Relaxed structures from a DFT study of interstitial N at the 30° Shockley partial in Si (Fd-3m)

They can include metastable forms and reference structures, such as a clean host or a free molecule. Learned potentials proposed many of the starting structures, and made any amorphous part.

The defect in the dipole's cell (NSi576, charge -1), relaxed in r2SCAN:
577
Lattice="20.5541 -18.8822 0.9265 19.5229 18.8822 -0.7957 0 0 15.3992" pbc="T T T"
Si 11.984 6.652 -0.264
Si 11.992 9.032 -0.31
Si 27.567 9.822 -0.27
Si 25.385 6.666 -0.167
Si 25.363 9.016 -0.183
Si 14.233 9.811 -0.199
Si 14.258 12.178 -0.182
Si 16.551 3.533 -0.075
Si 23.23 3.525 -0.054
Si 16.5 5.889 -0.144
Si 23.174 5.878 -0.115
Si 18.726 6.668 -0.115
Si 18.707 9.025 -0.135
Si 20.931 9.806 -0.131
Si 20.939 12.163 -0.106
Si 23.159 12.948 -0.133
Si 16.501 12.955 -0.116
Si 23.194 15.304 -0.069
Si 21.02 2.74 -0.032
Si 16.561 15.315 -0.046
Si 18.803 16.107 -0.021
Si 12.378 -0.411 0.144
Si 18.913 -0.395 0.095
Si 25.706 -0.352 0.117
Si 14.549 0.39 0.076
Si 21.117 0.386 0.084
Si 19.048 -2.748 0.19
Si 28.017 0.41 0.172
Si 12.421 -2.779 0.267
Si 25.767 -2.713 0.279
Si 28.095 -6.646 0.418
Si 10.287 -6.036 0.43
Si 10.283 -3.728 0.434
Si 30.331 -5.809 0.521
Si 30.339 -3.408 0.471
Si 8.047 -6.729 0.552
Si 5.877 -2.774 0.668
Si 32.633 -2.71 0.805
Si 5.952 -0.393 0.846
Si 3.789 0.409 0.936
Si 33.001 -0.376 1.099
Si 39.552 -0.406 1.064
Si 37.361 0.396 1.112
Si 4.065 2.764 1.158
Si 6.333 3.531 1.242
Si 30.948 0.652 1.349
Si 6.377 5.896 1.321
Si 33.172 3.654 1.383
Si 30.975 2.96 1.502
Si 33.164 5.978 1.45
Si 8.626 6.65 1.523
Si 28.7 6.714 1.599
Si 28.688 9.052 1.628
Si 10.876 9.846 1.587
Si 9.185 -0.625 1.716
Si 10.95 2.695 1.684
Si 13.136 5.881 1.687
Si 26.505 5.888 1.746
Si 15.357 9.031 1.74
Si 13.174 3.517 1.768
Si 26.549 3.534 1.803
Si 19.843 5.88 1.819
Si 15.368 6.669 1.765
Si 22.061 6.662 1.809
Si 22.038 9.015 1.791
Si 17.59 9.811 1.787
Si 24.254 9.797 1.752
Si 24.254 12.146 1.774
Si 17.606 12.171 1.812
Si 19.837 12.953 1.828
Si 17.68 2.744 1.873
Si 24.349 2.739 1.873
Si 19.898 3.525 1.881
Si 19.888 15.311 1.897
Si 22.114 16.106 1.881
Si 15.595 -0.399 2.05
Si 22.259 -0.396 2.008
Si 11.244 0.368 2.04
Si 17.799 0.392 2.017
Si 24.46 0.385 1.978
Si 17.967 -16.115 2.077
Si 20.192 -15.32 2.067
Si 20.24 -12.962 2.143
Si 20.18 -3.53 2.123
Si 15.724 -2.753 2.134
Si 22.395 -2.749 2.135
Si 22.469 -12.178 2.165
Si 15.844 -12.131 2.185
Si 15.835 -9.79 2.22
Si 22.485 -9.819 2.198
Si 18.047 -9.013 2.188
Si 24.717 -9.041 2.25
Si 18.02 -6.664 2.181
Si 24.704 -6.681 2.233
Si 13.57 -5.906 2.24
Si 20.235 -5.884 2.176
Si 13.526 -3.553 2.193
Si 26.886 -3.533 2.239
Si 11.387 -9.066 2.339
Si 26.932 -5.893 2.316
Si 9.169 -2.885 2.326
Si 29.116 -2.751 2.348
Si 28.856 -0.423 2.3
Si 29.201 -9.849 2.41
Si 11.375 -6.729 2.366
Si 31.448 -6.653 2.476
Si 6.942 -5.958 2.496
Si 6.961 -3.619 2.543
Si 33.699 -5.901 2.659
Si 33.75 -3.538 2.723
Si 7.256 0.365 2.695
Si 36.012 -2.769 2.812
Si 2.72 -0.407 2.855
Si 0.53 0.398 2.904
Si 36.254 -0.412 3.027
N 30.346 0.232 2.978
Si 34.076 0.393 3.069
Si 7.478 2.706 3.15
Si 34.191 2.766 3.272
Si 32.026 6.699 3.397
Si 9.748 3.434 3.54
Si 29.812 3.626 3.464
Si 9.753 5.826 3.482
Si 29.797 5.953 3.505
Si 11.992 9.033 3.54
Si 11.988 6.651 3.585
Si 27.582 9.807 3.579
Si 14.318 2.737 3.736
Si 27.643 2.739 3.73
Si 16.495 5.884 3.707
Si 23.182 5.879 3.733
Si 18.722 6.665 3.735
Si 25.394 6.669 3.678
Si 18.706 9.023 3.714
Si 25.368 9.019 3.666
Si 14.231 9.817 3.653
Si 20.931 9.806 3.718
Si 14.25 12.187 3.672
Si 20.945 12.164 3.741
Si 23.168 12.949 3.715
Si 16.493 12.959 3.738
Si 21.024 2.74 3.818
Si 16.544 3.526 3.777
Si 23.233 3.525 3.793
Si 16.548 15.32 3.81
Si 23.217 15.307 3.777
Si 18.789 16.107 3.836
Si 18.945 -0.396 3.938
Si 21.146 0.387 3.928
Si 21.276 -16.115 3.986
Si 16.877 -15.316 4.023
Si 23.518 -15.322 4.016
Si 19.053 -2.75 4.038
Si 12.226 -0.429 4.049
Si 25.417 -0.429 3.984
Si 14.438 0.387 3.956
Si 27.545 0.386 4.029
Si 16.915 -12.958 4.095
Si 23.575 -12.963 4.093
Si 19.134 -12.174 4.077
Si 19.143 -9.817 4.111
Si 21.365 -9.037 4.12
Si 21.343 -6.681 4.11
Si 16.899 -5.893 4.107
Si 23.567 -5.906 4.144
Si 23.508 -3.552 4.087
Si 16.846 -3.54 4.058
Si 12.414 -2.775 4.124
Si 25.726 -2.766 4.133
Si 25.817 -12.189 4.163
Si 12.505 -9.848 4.231
Si 25.841 -9.822 4.189
Si 14.709 -9.034 4.155
Si 14.69 -6.684 4.153
Si 28.08 -9.043 4.308
Si 28.085 -6.665 4.267
Si 10.244 -5.917 4.287
Si 10.225 -3.556 4.297
Si 30.333 -3.479 4.318
Si 8.046 -6.729 4.403
Si 30.327 -5.857 4.375
Si 5.919 -2.793 4.51
Si 32.615 -2.743 4.636
Si 6.134 -0.43 4.633
Si 3.927 0.391 4.739
Si 30.761 0.522 4.66
Si 32.88 -0.395 4.942
Si 39.487 -0.407 4.944
Si 37.291 0.395 4.996
Si 4.084 2.755 4.997
Si 6.347 3.52 5.076
Si 33.107 3.591 5.219
Si 6.385 5.888 5.162
Si 30.913 2.796 5.325
Si 33.129 5.931 5.3
Si 8.631 6.646 5.369
Si 10.875 9.838 5.442
Si 10.924 2.681 5.549
Si 13.127 5.871 5.54
Si 28.708 6.686 5.472
Si 28.693 9.031 5.486
Si 13.159 3.503 5.623
Si 26.5 5.891 5.601
Si 15.362 6.662 5.615
Si 15.355 9.025 5.587
Si 22.038 9.013 5.639
Si 17.589 9.806 5.635
Si 24.254 9.793 5.601
Si 24.251 12.141 5.628
Si 17.684 2.744 5.721
Si 24.343 2.738 5.728
Si 19.9 3.526 5.73
Si 26.545 3.539 5.653
Si 19.845 5.88 5.667
Si 22.063 6.661 5.655
Si 17.61 12.166 5.656
Si 19.841 12.952 5.674
Si 19.897 15.31 5.738
Si 22.125 16.106 5.72
Si 28.907 -0.376 5.834
Si 17.82 0.391 5.842
Si 17.949 -16.117 5.934
Si 20.178 -15.32 5.923
Si 15.626 -0.401 5.857
Si 22.206 -0.406 5.901
Si 24.391 0.385 5.903
Si 20.233 -12.963 5.996
Si 15.815 -12.165 6.034
Si 22.463 -12.176 6.018
Si 22.483 -9.818 6.049
Si 18.032 -9.03 6.04
Si 18.008 -6.677 6.035
Si 20.224 -5.895 6.03
Si 13.532 -3.558 6.042
Si 20.166 -3.54 5.98
Si 15.728 -2.755 5.976
Si 22.379 -2.759 5.994
Si 11.092 0.349 5.99
Si 15.817 -9.815 6.071
Si 24.716 -9.04 6.102
Si 24.705 -6.679 6.084
Si 13.573 -5.911 6.082
Si 26.899 -3.53 6.092
Si 11.387 -9.076 6.161
Si 11.377 -6.738 6.165
Si 26.938 -5.893 6.164
Si 29.131 -2.714 6.169
Si 29.2 -9.854 6.26
Si 31.442 -6.665 6.336
Si 6.937 -5.962 6.349
Si 9.144 -2.875 6.303
Si 6.945 -3.624 6.421
Si 33.687 -5.895 6.517
Si 33.721 -3.526 6.587
Si 2.779 -0.406 6.648
Si 7.098 0.395 6.645
Si 35.984 -2.763 6.665
Si 0.585 0.397 6.705
Si 36.11 -0.393 6.892
Si 9.145 -0.622 6.959
Si 33.883 0.425 6.969
Si 7.451 2.725 7.02
Si 34.143 2.78 7.132
Si 29.849 3.517 7.342
Si 9.746 5.831 7.337
Si 32.025 6.705 7.251
Si 9.734 3.443 7.396
Si 29.828 5.882 7.366
Si 11.985 6.65 7.437
Si 11.993 9.029 7.392
Si 27.572 9.809 7.418
Si 25.386 6.664 7.532
Si 25.364 9.013 7.516
Si 14.233 9.812 7.499
Si 14.256 12.18 7.516
Si 14.331 2.737 7.583
Si 27.655 2.758 7.58
Si 16.552 3.531 7.626
Si 23.229 3.526 7.646
Si 16.501 5.888 7.555
Si 23.174 5.879 7.584
Si 18.726 6.667 7.584
Si 18.707 9.023 7.564
Si 20.932 9.804 7.568
Si 20.941 12.161 7.591
Si 23.16 12.946 7.566
Si 16.499 12.955 7.58
Si 16.556 15.316 7.645
Si 23.198 15.303 7.629
Si 21.018 2.739 7.671
Si 18.8 16.107 7.673
Si 21.289 -16.116 7.826
Si 12.378 -0.412 7.845
Si 18.898 -0.399 7.806
Si 25.606 -0.402 7.791
Si 14.548 0.389 7.778
Si 21.098 0.385 7.803
Si 27.811 0.413 7.751
Si 16.85 -15.322 7.877
Si 23.529 -15.324 7.855
Si 16.902 -12.964 7.947
Si 23.581 -12.964 7.936
Si 19.125 -12.177 7.928
Si 16.835 -3.539 7.911
Si 23.523 -3.539 7.935
Si 19.041 -2.752 7.893
Si 25.823 -12.194 8.008
Si 19.141 -9.819 7.961
Si 25.844 -9.825 8.037
Si 14.703 -9.038 8.007
Si 21.365 -9.035 7.971
Si 14.679 -6.688 8.005
Si 21.349 -6.677 7.96
Si 16.888 -5.894 7.959
Si 23.575 -5.897 7.994
Si 12.421 -2.78 7.966
Si 25.749 -2.753 7.983
Si 12.49 -9.829 8.082
Si 28.084 -6.662 8.12
Si 10.288 -6.039 8.128
Si 10.284 -3.73 8.132
Si 28.082 -9.042 8.159
Si 8.05 -6.738 8.245
Si 30.32 -5.838 8.222
Si 30.316 -3.447 8.17
Si 5.879 -2.772 8.364
Si 32.593 -2.715 8.517
Si 5.959 -0.392 8.539
Si 3.798 0.41 8.626
Si 39.538 -0.405 8.742
Si 37.339 0.397 8.779
Si 32.803 -0.369 8.942
Si 4.068 2.765 8.855
Si 6.335 3.531 8.941
Si 6.379 5.896 9.021
Si 33.109 3.603 9.106
Si 33.13 5.943 9.159
Si 8.627 6.65 9.224
Si 30.9 2.863 9.326
Si 28.702 6.708 9.29
Si 28.688 9.048 9.319
Si 10.876 9.844 9.289
Si 9.186 -0.625 9.415
Si 10.95 2.695 9.384
Si 13.137 5.88 9.388
Si 26.507 5.89 9.448
Si 15.358 9.03 9.437
Si 13.174 3.517 9.469
Si 26.554 3.537 9.516
Si 19.844 5.88 9.52
Si 15.368 6.668 9.463
Si 22.063 6.66 9.51
Si 22.039 9.014 9.49
Si 17.591 9.809 9.484
Si 24.256 9.794 9.452
Si 24.255 12.144 9.473
Si 17.608 12.169 9.506
Si 19.839 12.952 9.524
Si 17.682 2.743 9.575
Si 24.353 2.742 9.574
Si 19.901 3.526 9.585
Si 19.89 15.309 9.589
Si 22.116 16.106 9.575
Si 22.268 -0.4 9.715
Si 28.817 -0.376 9.747
Si 11.244 0.368 9.74
Si 17.794 0.39 9.726
Si 24.474 0.388 9.7
Si 17.96 -16.117 9.771
Si 20.187 -15.321 9.763
Si 20.238 -12.963 9.84
Si 20.175 -3.535 9.825
Si 15.722 -2.754 9.835
Si 22.391 -2.753 9.84
Si 15.59 -0.4 9.754
Si 15.818 -12.16 9.889
Si 22.468 -12.178 9.864
Si 15.819 -9.811 9.921
Si 22.485 -9.818 9.898
Si 18.035 -9.026 9.889
Si 18.013 -6.673 9.881
Si 24.707 -6.676 9.935
Si 13.568 -5.907 9.939
Si 20.23 -5.889 9.877
Si 13.525 -3.553 9.893
Si 26.899 -3.525 9.949
Si 11.386 -9.069 10.036
Si 24.718 -9.039 9.95
Si 26.938 -5.888 10.019
Si 9.17 -2.885 10.024
Si 29.126 -2.706 10.038
Si 30.893 0.613 9.985
Si 29.201 -9.849 10.112
Si 11.373 -6.73 10.064
Si 31.448 -6.655 10.179
Si 6.942 -5.957 10.187
Si 6.961 -3.618 10.238
Si 33.699 -5.902 10.359
Si 33.743 -3.537 10.425
Si 7.256 0.365 10.394
Si 36.014 -2.772 10.505
Si 2.729 -0.407 10.538
Si 0.544 0.4 10.576
Si 36.294 -0.416 10.708
Si 34.127 0.387 10.777
Si 7.479 2.706 10.85
Si 34.202 2.766 10.978
Si 32.028 6.718 11.105
Si 9.748 3.434 11.24
Si 29.796 3.715 11.22
Si 9.753 5.826 11.183
Si 29.788 6.025 11.227
Si 11.993 9.033 11.242
Si 11.988 6.652 11.285
Si 27.576 9.821 11.265
Si 14.318 2.737 11.436
Si 27.662 2.762 11.446
Si 16.495 5.885 11.406
Si 23.185 5.877 11.434
Si 18.722 6.666 11.435
Si 25.397 6.665 11.385
Si 18.707 9.024 11.413
Si 25.369 9.017 11.367
Si 14.233 9.813 11.35
Si 20.932 9.807 11.417
Si 14.256 12.181 11.368
Si 20.945 12.164 11.44
Si 23.168 12.95 11.413
Si 16.499 12.953 11.434
Si 21.033 2.741 11.52
Si 16.544 3.527 11.477
Si 23.245 3.523 11.501
Si 16.555 15.311 11.503
Si 23.215 15.308 11.474
Si 18.796 16.105 11.527
Si 18.956 -0.394 11.639
Si 21.162 0.389 11.635
Si 21.282 -16.114 11.678
Si 16.886 -15.313 11.722
Si 23.522 -15.319 11.712
Si 19.055 -2.748 11.74
Si 25.539 -0.389 11.676
Si 14.434 0.387 11.658
Si 27.723 0.4 11.671
Si 16.919 -12.956 11.795
Si 23.579 -12.959 11.791
Si 19.138 -12.17 11.775
Si 19.146 -9.813 11.81
Si 21.37 -9.029 11.819
Si 21.352 -6.672 11.81
Si 16.902 -5.89 11.807
Si 23.577 -5.892 11.845
Si 16.848 -3.537 11.758
Si 23.526 -3.535 11.786
Si 12.413 -2.773 11.823
Si 25.746 -2.738 11.838
Si 12.223 -0.428 11.75
Si 25.82 -12.183 11.862
Si 12.508 -9.833 11.932
Si 25.846 -9.815 11.889
Si 14.713 -9.027 11.856
Si 14.692 -6.679 11.852
Si 28.085 -9.033 12.01
Si 28.093 -6.652 11.97
Si 10.243 -5.914 11.985
Si 10.224 -3.554 11.997
Si 30.345 -3.442 12.022
Si 8.042 -6.719 12.095
Si 30.332 -5.832 12.069
Si 5.919 -2.794 12.207
Si 6.13 -0.431 12.332
Si 32.639 -2.731 12.351
Si 3.922 0.392 12.436
Si 30.956 0.617 12.455
Si 39.535 -0.409 12.62
Si 33.017 -0.398 12.683
Si 37.36 0.4 12.663
Si 4.084 2.756 12.695
Si 6.347 3.521 12.775
Si 33.148 3.622 12.926
Si 6.386 5.89 12.861
Si 33.146 5.958 13.005
Si 30.945 2.887 13.052
Si 8.632 6.65 13.068
Si 10.876 9.849 13.139
Si 10.923 2.681 13.249
Si 13.127 5.871 13.24
Si 28.684 6.756 13.171
Si 28.68 9.082 13.183
Si 13.159 3.503 13.323
Si 26.506 5.886 13.309
Si 15.362 6.662 13.314
Si 15.356 9.025 13.287
Si 22.038 9.014 13.339
Si 17.59 9.806 13.335
Si 24.254 9.795 13.301
Si 24.249 12.144 13.327
Si 17.686 2.746 13.419
Si 24.36 2.737 13.438
Si 19.902 3.528 13.429
Si 26.565 3.527 13.384
Si 19.846 5.882 13.366
Si 22.064 6.661 13.355
Si 17.611 12.166 13.357
Si 19.841 12.952 13.373
Si 19.896 15.31 13.438
Si 22.124 16.107 13.419
Si 29.048 -0.324 13.548
Si 17.824 0.394 13.539
Si 17.973 -16.112 13.626
Si 20.195 -15.313 13.618
Si 15.629 -0.399 13.554
Si 22.267 -0.396 13.589
Si 24.472 0.385 13.607
Si 20.244 -12.955 13.692
Si 22.472 -12.167 13.716
Si 15.832 -12.148 13.734
Si 22.492 -9.807 13.748
Si 18.041 -9.02 13.74
Si 18.016 -6.667 13.734
Si 20.233 -5.885 13.728
Si 13.533 -3.553 13.741
Si 20.179 -3.531 13.677
Si 15.73 -2.752 13.675
Si 22.395 -2.749 13.694
Si 11.088 0.349 13.69
Si 15.827 -9.8 13.771
Si 24.725 -9.024 13.801
Si 24.721 -6.66 13.785
Si 13.575 -5.905 13.781
Si 26.928 -3.49 13.791
Si 11.388 -9.062 13.861
Si 11.379 -6.727 13.864
Si 26.954 -5.861 13.866
Si 29.164 -2.671 13.876
Si 29.203 -9.849 13.96
Si 31.447 -6.649 14.034
Si 6.936 -5.961 14.049
Si 9.143 -2.874 14.003
Si 6.942 -3.623 14.121
Si 33.699 -5.901 14.213
Si 33.746 -3.537 14.288
Si 7.09 0.394 14.347
Si 36.01 -2.768 14.361
Si 2.778 -0.404 14.351
Si 0.585 0.399 14.411
Si 36.259 -0.408 14.566
Si 34.097 0.424 14.62
Si 9.14 -0.622 14.66
Si 7.448 2.724 14.72
Si 34.2 2.791 14.822
Si 29.85 3.647 15.014
Si 9.746 5.831 15.036
Si 29.819 5.976 15.043
Si 32.038 6.734 14.95
Si 9.732 3.443 15.095
Si 14.331 2.737 15.281
Si 27.711 2.748 15.303
Si 21.292 -16.114 15.527
Si 16.889 -15.306 15.57
Si 23.532 -15.322 15.555
Si 23.583 -12.962 15.636
Si 16.923 -12.948 15.645
Si 19.142 -12.165 15.626
Si 16.841 -3.533 15.609
Si 23.546 -3.518 15.632
Si 25.826 -12.189 15.706
Si 19.152 -9.808 15.66
Si 25.848 -9.818 15.735
Si 14.713 -9.023 15.706
Si 21.375 -9.023 15.669
Si 14.685 -6.676 15.704
Si 21.36 -6.665 15.658
Si 16.895 -5.886 15.657
Si 23.586 -5.88 15.692
Si 12.499 -9.807 15.781
Si 28.087 -9.03 15.857
